Relaxed structures: amorphous Sn64Zr30Zn6 oxide

A learned potential made each cell by melting and quenching, and DFT then relaxed it at 0 K.

A cell of the glass, with its volume free (O66Sn22Zn2Zr10), relaxed in r2SCAN+rVV10:
100
Lattice="10.8283 0 0 0 10.8283 0 0 0 10.8283" pbc="T T T"
O 5.658 3.487 0.132
O 2.692 7.789 0.296
Zr 9.576 0.875 0.389
Zn 4.69 8.927 0.359
O 0.179 10.002 0.373
Sn 5.006 5.455 0.497
O 9.266 7.807 0.583
Sn 8.967 5.732 0.746
O 3.544 10.394 0.755
O 10.68 2.304 0.998
O 8.088 3.93 1.051
O 2.884 2 1.216
Zr 1.445 3.484 1.21
O 5.43 7.338 1.231
O 0.046 5.213 1.339
Sn 1.809 9.223 1.306
O 3.28 4.998 1.398
O 5.918 1.045 1.685
O 8.761 10.48 1.821
Sn 6.446 3.042 2.033
O 0.625 7.859 2.267
O 5.871 4.964 2.42
O 8.229 6.557 2.434
Sn 3.893 0.849 2.461
Zr 9.363 8.492 2.552
O 2.117 10.483 2.826
O 8.03 1.975 2.882
Sn 7.099 0.046 3.017
Zr 6.243 7.078 3.14
O 4.664 2.774 3.183
O 1.821 4.103 3.167
Sn 0.61 5.929 3.154
O 7.39 8.902 3.337
Sn 3.797 4.752 3.386
O 4.941 10.293 3.473
O 0.249 1.727 3.656
O 4.53 6.542 3.864
O 10.03 4.553 3.963
O 10.353 9.677 4.028
Sn 9.445 2.65 4.158
O 9.971 7.085 4.217
O 2.024 6.365 4.422
Sn 1.067 0.144 4.476
O 3.039 1.011 4.765
O 7.676 3.773 4.919
O 6.818 0.617 4.963
O 7.156 6.685 5.002
Sn 8.76 5.525 5.222
O 3.78 4.365 5.447
Sn 4.953 10.777 5.428
O 1.6 9.339 5.645
Zr 10.537 8.442 5.746
O 5.513 8.775 5.7
O 9.064 1.782 5.906
Sn 3.194 2.56 6.02
O 5.09 1.881 6.249
Sn 2.107 5.564 6.225
O 8.824 9.624 6.233
O 1.401 3.59 6.255
Zr 7.059 2.44 6.383
Sn 7.36 8.239 6.419
O 0.729 0.771 6.495
O 9.037 7.102 6.598
O 0.615 6.828 6.675
O 9.503 4.59 6.878
O 3.89 10.255 7.05
O 3.655 6.354 7.254
Zr 9.597 0.489 7.442
Sn 4.498 8.282 7.448
Sn 1.876 10.177 7.538
O 6.267 6.907 7.635
O 7.613 1.108 7.797
O 10.781 9.475 7.898
O 2.876 2.223 7.956
O 6.619 3.786 8.016
Zn 5.227 5.223 7.964
Zr 10.055 6.038 8.143
O 6.588 9.346 8.069
O 2.542 8.385 8.163
Sn 1.045 3.108 8.285
O 1.274 5.125 8.362
O 10.369 1.918 8.738
O 8.703 7.574 8.947
O 2.002 0.124 9.345
Sn 6.863 0.122 9.415
Zr 2.515 6.79 9.39
O 4.712 7.94 9.437
O 5.09 0.927 9.467
Sn 6.782 7.742 9.537
O 8.997 10.468 9.482
O 4.056 5.356 9.573
O 0.456 7.16 9.582
O 9.226 4.82 9.701
Sn 10.122 8.77 9.791
Sn 7.446 3.688 9.891
Zr 3.293 1.406 10.018
O 1.936 3.155 10.102
O 7.841 1.725 10.412
O 6.891 5.867 10.378
O 6.657 9.412 10.731

A cell of the glass, with its volume free (O64Sn21Zn2Zr10), relaxed in r2SCAN+rVV10:
97
Lattice="10.8278 0 0 0 10.8278 0 0 0 10.8278" pbc="T T T"
O 0.061 0.079 0.511
O 9.517 2.794 0.521
Zr 6.66 5.941 0.47
O 2.556 8.444 0.568
O 1.36 2.531 0.705
Sn 8.956 0.832 0.797
O 3.814 3.424 0.893
Sn 1.06 7.001 1.01
O 5.461 9.571 0.989
O 2.904 0.577 1.155
Sn 5.789 2.742 1.24
O 8.439 9.792 1.419
O 7.173 4.168 1.487
O 0.351 5.09 1.497
O 7.131 1.246 1.663
Sn 9.29 4.41 1.658
Sn 2.107 4.068 1.77
Zr 3.574 9.718 2.013
Sn 1.065 1.039 2.135
O 2.618 5.949 2.108
O 5.735 6.513 2.143
O 0.061 8.079 2.238
Sn 6.819 10.132 2.519
O 9.974 0.994 2.786
O 8.897 6.039 2.851
O 5.26 2.77 3.098
Zr 4.204 6.508 3.283
O 3.041 8.24 3.279
O 1.945 10.505 3.349
O 1.6 2.9 3.38
O 9.32 3.448 3.4
O 5.012 10.274 3.43
Zr 9.438 7.934 3.519
O 7.43 8.494 3.642
O 7.246 0.425 4.226
Zr 8.834 1.629 4.457
O 3.919 4.891 4.502
Sn 8.674 4.928 4.678
O 6.679 5.415 4.731
Zr 5.586 3.52 4.831
O 0.085 8.331 4.878
Sn 2.018 9.041 4.882
O 4.804 7.381 5.026
O 10.672 5.085 5.141
O 7.64 3.15 5.23
Sn 1.091 3.506 5.269
O 8.748 6.889 5.383
Sn 5.612 10.817 5.418
Sn 6.761 7.368 5.452
O 4.84 1.819 5.616
O 9.479 0.009 5.812
O 10.306 2.37 5.751
O 2.276 7.274 5.86
O 3.862 9.883 5.892
Zn 0.317 6.792 6.159
O 6.725 9.213 6.211
Sn 3.813 6.023 6.332
O 1.903 1.951 6.377
O 1.46 10.088 6.545
O 2.126 4.617 6.574
Sn 0.267 0.808 6.815
O 4.856 4.188 6.847
O 7.046 0.767 6.924
Zn 3.657 2.522 7.179
O 5.875 6.621 7.224
Sn 8.289 10.042 7.296
O 8.948 8.3 7.839
Zr 3.219 10.179 7.802
O 0.143 6.214 8.024
O 4.484 0.903 8.12
Sn 6.304 4.879 8.094
O 8.308 5.256 8.198
O 7.124 3.05 8.252
O 3.31 6.061 8.254
O 10.177 10.763 8.41
O 10.727 3.463 8.646
Zr 1.519 4.757 8.567
O 1.926 8.697 8.709
Sn 6.39 1.258 8.804
O 2.858 3.198 8.933
O 4.448 8.98 8.894
Zr 9.34 6.881 9.075
O 7.067 10.142 9.081
O 2.045 0.441 9.256
Zr 8.922 3.481 9.388
Sn 3.235 7.438 9.672
O 8.206 1.492 9.804
Sn 0.601 9.801 9.755
O 5.926 4.621 10.023
Sn 6.076 8.776 10.071
O 1.906 5.94 10.311
O 7.594 7.496 10.278
O 10.668 7.98 10.343
Sn 3.057 1.892 10.393
O 5.191 1.646 10.465
O 5.03 7.075 10.493
O 8.897 5.289 10.66

A cell of the glass, with its volume free (O66Sn22Zn2Zr10), relaxed in r2SCAN+rVV10:
100
Lattice="10.8602 0 0 0 10.8602 0 0 0 10.8602" pbc="T T T"
O 0.176 6.307 0.017
Zr 10.171 -0.001 0.11
Sn 10.116 3.144 0.175
O 6.391 3.032 0.359
Sn 2.065 5.63 0.364
O 0.109 9.005 0.4
Zr 6.721 7.06 0.724
O 0.956 3.88 0.797
O 3.266 9.473 0.827
O 5.784 0.235 0.976
O 3.427 4.312 1.215
Sn 9.964 7.525 1.247
O 0.526 1.382 1.268
O 8.824 2.465 1.62
Zr 2.405 2.585 1.764
Zr 7.569 0.604 2.042
Sn 7.23 3.838 2.03
O 8.692 5.208 2.071
O 5.903 5.395 2.104
O 8.082 7.869 2.128
O 5.454 8.009 2.12
O 9.444 10.644 2.061
Sn 4.518 10.01 2.186
O 2.348 6.406 2.267
O 3.774 1.159 2.54
Sn 4.032 5.454 2.9
O 6.39 2.313 2.957
O 10.553 7.165 3.142
Sn 10.43 1.17 3.203
O 6.336 10.344 3.226
O 0.951 2.601 3.445
O 3.283 3.622 3.605
Zr 6.753 8.342 3.696
O 3.785 9.437 3.891
Sn 9.199 5.865 3.969
O 0.501 10.449 3.994
O 8.618 1.184 4.068
Zn 1.722 6.731 4.139
Sn 4.759 2 4.185
O 7.308 6.398 4.431
O 8.372 9.356 4.482
O 3.815 6.596 4.55
O 9.144 4.085 4.753
Sn 10.299 8.87 4.981
Zr 2.352 10.212 4.975
O 2.961 1.386 5.094
Sn 1.812 3.154 5.218
O 1.343 8.307 5.174
O 1.097 5.166 5.296
O 5.073 3.421 5.509
O 6.094 0.979 5.592
O 9.501 7.12 5.592
O 6.178 8.365 5.679
Sn 7.974 0.143 5.78
O 0.202 2.373 6.218
Sn 4.372 7.646 6.289
O 9.812 10.237 6.353
Sn 7.465 6.889 6.46
O 3.649 9.528 6.48
Zr 9.289 3.586 6.657
O 1.377 10.657 6.792
O 5.67 6.055 6.896
O 8.802 1.615 7.011
O 2.478 3.776 7.013
Sn 5.715 2.366 7.055
O 8.586 5.468 7.312
O 7.239 3.605 7.448
Sn 1.369 5.489 7.363
O 3.073 6.504 7.393
Zr 10.656 0.805 7.646
O 7.254 10.275 7.553
O 3.974 1.627 7.74
Sn 2.975 10.72 8.027
O 10.638 4.42 8.059
O 8.22 7.735 8.146
O 0.262 7.021 8.193
O 4.915 7.957 8.368
Sn 4.641 5.951 8.711
O 1.606 1.315 8.777
Sn 2.82 2.951 8.824
O 4.78 3.921 8.769
O 6.444 1.807 8.972
Zr 9.475 6.167 8.979
O 9.962 10.016 9.026
O 2.336 9.151 9.096
Zr 7.759 9.439 9.165
O 2.19 4.806 9.344
Zn 0.554 8.601 9.264
O 4.551 10.576 9.348
Sn 6.906 3.813 9.432
O 10.047 1.716 9.686
O 6.402 5.733 9.9
O 8.797 4.357 10.097
Sn 4.082 8.717 10.065
Sn 5.157 1.339 10.383
O 3.725 6.699 10.474
O 6.205 8.601 10.469
O 8.628 7.341 10.584
O 3.351 2.119 10.677
O 8.138 10.74 10.858

A cell of the glass, with its volume free (O64Sn21Zn2Zr10), relaxed in r2SCAN+rVV10:
97
Lattice="10.813 0 0 0 10.813 0 0 0 10.813" pbc="T T T"
O 6.102 8.651 0.019
O 8.687 4.9 0.123
O 3.29 8.221 0.237
O 0.551 4.495 0.415
Sn 5.624 2.494 0.515
Zn 9.852 3.351 0.608
O 8.893 7.443 0.655
O 5.202 0.473 0.784
O 6.009 4.599 0.763
Sn 7.191 6.278 0.769
O 10.195 1.45 0.882
O 3.023 5.13 0.855
O 7.507 1.823 1.102
O 0.667 7.125 1.056
O 0.74 9.749 1.161
O 2.151 1.455 1.293
Zn 6.681 9.945 1.34
O 8.633 10.258 1.48
Sn 2.146 8.414 1.837
Sn 9.896 8.698 1.87
O 5.649 6.948 2.001
Sn 4.587 5.166 2.09
Sn 1.328 5.326 2.083
O 4.681 3.102 2.206
Zr 8.946 1.263 2.598
O 9.452 3.207 2.774
O 7.683 5.812 2.778
Zr 2.982 2.138 2.921
O 2.73 6.738 2.897
O 3.079 9.787 3.02
O 2.146 3.901 3.165
O 6.419 9.494 3.195
O 10.569 5.719 3.268
O 0.63 8.538 3.419
O 8.918 8.093 3.578
Sn 6.848 7.567 3.661
O 10.36 0.348 3.761
O 4.814 1.142 3.924
Sn 8.835 4.671 3.923
O 4.568 5.24 4.117
Sn 4.721 9.944 4.3
Zr 1.473 10.311 4.405
O 8.06 1.192 4.536
O 2.024 1.323 4.466
O 4.871 7.955 4.499
O 7.165 3.674 4.693
Sn 10.591 7.158 4.733
Sn 3.381 6.727 4.931
Sn 6.23 1.779 5.243
O 7.117 6.554 5.351
O 9.5 5.574 5.591
O 1.573 6.827 5.596
Sn 9.697 0.768 5.675
Sn 5.887 4.926 5.665
O 3.078 9.669 5.713
O 5.959 10.472 5.776
O 0.334 10.164 6.037
O 4.953 3.198 6.137
O 9.783 8.042 6.343
O 10.583 2.39 6.371
O 4.519 6.181 6.583
O 3.152 1.309 7.107
O 6.633 1.631 7.209
Zr 8.554 6.698 7.223
O 8.814 10.58 7.166
O 6.892 5.083 7.444
Sn 1.371 2.228 7.521
O 6.949 8.118 7.614
Zr 6.814 10.287 7.635
Sn 2.943 10.193 7.707
O 2.734 3.697 7.88
Zr 10.501 9.419 7.956
Zr 4.721 2.325 8.06
O 1.063 0.305 8.198
O 1.629 8.607 8.156
Sn 5.526 6.789 8.297
O 4.885 0.112 8.445
O 9.394 5.239 8.443
O 4.246 8.457 8.517
O 9.721 7.722 8.834
Sn 7.833 4.148 9.127
O 4.005 5.853 9.268
O 1.285 5.972 9.332
Sn 2.674 7.355 9.33
O 6.311 2.92 9.431
O 9.073 2.602 9.511
O 7.212 10.723 9.529
O 1.138 2.5 9.561
O 6.982 6.188 9.58
O 10.131 10.412 9.763
O 2.809 10.495 9.847
Zr 2.401 4.138 9.884
O 3.967 2.759 10.036
Zr 10.195 6.252 10.168
Sn 4.65 9.842 10.287
Sn 8.672 0.839 10.364
Zr 1.121 0.626 10.581

A cell of the glass, with its volume free (O64Sn21Zn2Zr10), relaxed in r2SCAN+rVV10:
97
Lattice="10.6534 0 0 0 10.6534 0 0 0 10.6534" pbc="T T T"
O 7.881 1.564 0.006
O 7.211 5.456 0.026
O 4.576 0.408 0.196
O 10.097 5.403 0.18
Sn 8.545 8.856 0.151
Sn 5.691 4.132 0.422
O 10.5 8.407 0.401
Sn 4.868 9.199 0.611
O 1.918 9.982 0.63
O 4.656 5.808 0.991
O 1.236 3.426 1.406
Zr 8.665 5.397 1.52
Sn 1.653 8.091 1.464
Sn 0.166 0.097 1.654
O 4.41 3.193 1.835
O 7.146 3.434 1.786
O 8.564 7.331 1.793
O 3.638 8.057 1.794
O 8.73 10.105 1.763
Sn 7.726 1.379 1.999
Sn 2.891 4.631 1.982
O 6.08 8.605 2.186
O 9.703 1.733 2.259
O 1.472 6.179 2.274
O 5.919 0.713 2.6
Sn 5.178 6.818 2.704
O 1.525 1.065 2.837
O 0.684 9.171 2.909
Zr 3.644 1.535 3.071
O 6.763 5.588 3.092
Sn 0.389 2.815 3.246
O 10.031 4.621 3.175
O 3.746 10.183 3.317
Zn 8.629 8.41 3.391
O 3.853 5.55 3.585
O 2.313 3.418 3.682
Sn 6.322 3.722 3.735
Sn 5.693 9.723 3.877
O 7.7 2.208 3.99
Sn 0.583 6.067 4.087
O 4.774 2.667 4.368
O 1.876 7.583 4.53
O 5.072 7.727 4.499
O 9.528 6.987 4.584
O 7.547 9.368 4.579
Zr 2.089 9.728 4.593
O 2.751 1.199 5.1
O 10.378 2.219 5.08
Zr 3.508 6.781 5.541
O 6.925 3.999 5.624
O 1.684 5.209 5.587
O 5.543 10.574 5.648
Zr 3.3 3.335 5.712
O 0.476 10.019 5.714
Sn 8.496 2.575 5.823
O 3.375 8.935 5.948
O 9.496 4.451 6.045
Zn 1.044 1.302 6.239
O 4.421 4.98 6.242
Sn 8.761 6.398 6.349
Zr 6.977 9.859 6.733
O 8.526 0.621 6.76
O 8.579 8.377 6.784
O 1.784 2.974 7.014
Sn 0.489 4.46 7.207
O 4.575 2.607 7.255
Sn 10.005 9.66 7.342
Sn 6.007 4.046 7.495
O 10.394 6.368 7.493
O 6.009 8.063 7.5
O 7.368 5.696 7.556
O 3.235 7.032 7.58
O 7.736 2.8 7.762
Sn 4.179 8.953 7.797
O 0.178 0.773 7.967
O 5.609 10.54 8.232
O 3.031 10.5 8.264
O 0.684 8.824 8.584
O 1.512 5.168 8.812
O 10.324 3.278 8.85
Zr 4.441 1.356 9.021
Zr 8.947 1.549 9.049
O 5.271 5.453 8.953
Sn 6.76 6.883 9.095
O 8.724 10.08 9.073
Zr 3.358 6.152 9.424
O 8.709 7.371 9.4
Sn 1.422 10.643 9.425
O 5.647 2.961 9.53
Zr 0.069 6.857 9.507
O 2.435 1.837 9.636
O 4.182 8.132 9.682
Sn 1.283 3.415 10.072
O 6.606 8.51 10.359
O 10.61 0.971 10.497
O 1.896 7.048 10.455
O 3.041 4.392 10.553

A cell of the glass, with its volume free (O66Sn22Zn2Zr10), relaxed in r2SCAN+rVV10:
100
Lattice="10.8199 0 0 0 10.8199 0 0 0 10.8199" pbc="T T T"
O 9.278 5.316 0.079
Sn 5.275 4.826 0.249
O 7.736 0.699 0.287
Sn 6.468 9.993 0.509
O 2.56 2.856 0.596
O 10.268 10.79 0.644
O 2.238 0.301 0.686
O 8.062 8.444 0.748
O 3.515 5.763 1.033
O 10.593 7.882 0.97
Sn 1.01 9.468 0.95
O 5.189 8.51 1.148
O 10.709 2.685 1.302
O 5.192 3.027 1.328
O 1.03 5.456 1.338
Sn 3.913 1.458 1.402
O 8.326 3.328 1.367
Zr 9.06 1.307 1.845
Sn 10.029 4.677 1.84
O 6.333 5.418 1.787
O 2.635 8.279 1.752
O 5.168 10.788 2.364
Sn 9.247 8.461 2.48
O 8.227 10.242 2.607
Sn 6.662 3.684 2.66
O 9.149 6.396 2.664
Sn 2.262 6.186 2.802
O 0.369 9.714 2.873
O 7.312 1.785 3.017
Sn 4.279 8.92 3.007
O 3.021 1.504 3.191
O 10.105 1.464 3.594
O 2.844 4.518 3.618
O 10.563 4.494 3.707
Zr 1.123 0.621 3.81
O 6.075 8.897 3.828
Sn 6.715 0.102 3.905
O 8.08 4.281 3.995
O 0.867 6.978 4.048
O 3.551 7.281 4.014
O 5.442 3.555 4.337
O 9.117 8.129 4.524
O 2.971 9.794 4.601
Zr 3.337 3.008 4.66
Zr 9.296 5.975 4.731
O 1.328 2.417 4.756
O 5.301 0.931 5.059
Zr 10.248 3.039 5.195
Sn 1.969 8.088 5.272
Zn 6.863 8.415 5.442
O 7.814 10.402 5.443
O 0.436 10.717 5.542
Sn 6.999 3.517 5.623
O 8.494 2.337 5.907
O 10.36 4.987 6.073
O 7.599 5.464 6.09
Sn 9.448 9.532 6.111
O 3.07 1.617 6.325
Sn 4.207 10.678 6.315
O 0.307 8.337 6.531
O 5.323 9.058 6.601
O 3.357 4.198 6.722
O 2.526 7.166 6.977
O 8.007 8.243 6.973
O 0.246 2.659 7.113
Zr 0.982 0.889 7.333
O 5.928 3.578 7.339
O 5.542 6.535 7.403
O 2.549 10.063 7.487
O 9.749 0.036 7.593
Sn 4.105 2.655 7.905
Sn 3.754 5.81 7.876
Zn 10.648 4.521 7.96
Sn 7.07 5.298 8.047
O 4.804 0.746 8.097
Sn 6.336 8.402 8.239
O 8.736 4.219 8.304
Zr 0.99 7.847 8.435
O 10.584 6.413 8.836
O 2.543 1.762 8.897
O 7.53 6.913 9.186
O 0.732 0.308 9.318
O 10.105 8.84 9.329
O 4.573 8.907 9.277
O 3.913 4.185 9.376
O 2.41 6.384 9.373
O 7.234 9.775 9.386
Zr 3.244 10.653 9.39
O 0.743 3.828 9.619
Zr 9.214 10.705 9.572
O 9.599 1.94 9.804
O 6.658 4.13 9.809
O 5.037 6.418 9.877
Sn 8.535 3.556 10.148
O 2.06 8.87 10.05
Sn 9.208 7.259 10.267
Sn 0.889 1.951 10.514
Sn 2.172 4.706 10.637
O 4.768 0.38 10.715
Zr 3.769 7.7 10.721
